Relaxed surfaces of HfWC2 (R-3m)

Miller indices refer to the conventional cell with roughly a = 3.2 Å, c = 15.5 Å. A slab's termination, or an adsorbate's site, needn't be the most stable one. Unless it was free, the lattice is the bulk crystal's, which may come from another functional.

A (10-14) slab (14 C, 7 Hf and 7 W atoms), relaxed in r2SCAN with the first 12 atoms held:
28
Lattice="3.1651 0 0 0 6.3474 0 0 0 28.5216" pbc="T T F"
C 0 0.062 11.982
W 1.583 1.595 12.02
Hf 1.583 4.769 12.02
C 0 3.129 12.057
C 1.583 1.64 14.223
Hf 0 0 14.261
W 0 3.174 14.261
C 1.583 4.707 14.298
Hf 1.583 1.578 16.502
C 0 3.218 16.464
W 1.583 4.752 16.502
C 0 6.285 16.539
C 0 3.296 7.489
C 0 6.28 7.489
Hf 1.583 1.595 7.564
W 1.583 4.806 7.754
C 1.583 4.807 9.739
W 0 0.048 9.815
C 1.583 1.537 9.76
Hf 0 3.12 9.834
Hf 0 3.227 18.688
W 0 6.299 18.707
C 1.583 1.541 18.782
C 1.583 4.81 18.761
W 1.583 1.541 20.768
C 0 0.067 21.032
C 0 3.052 21.033
Hf 1.583 4.753 20.958
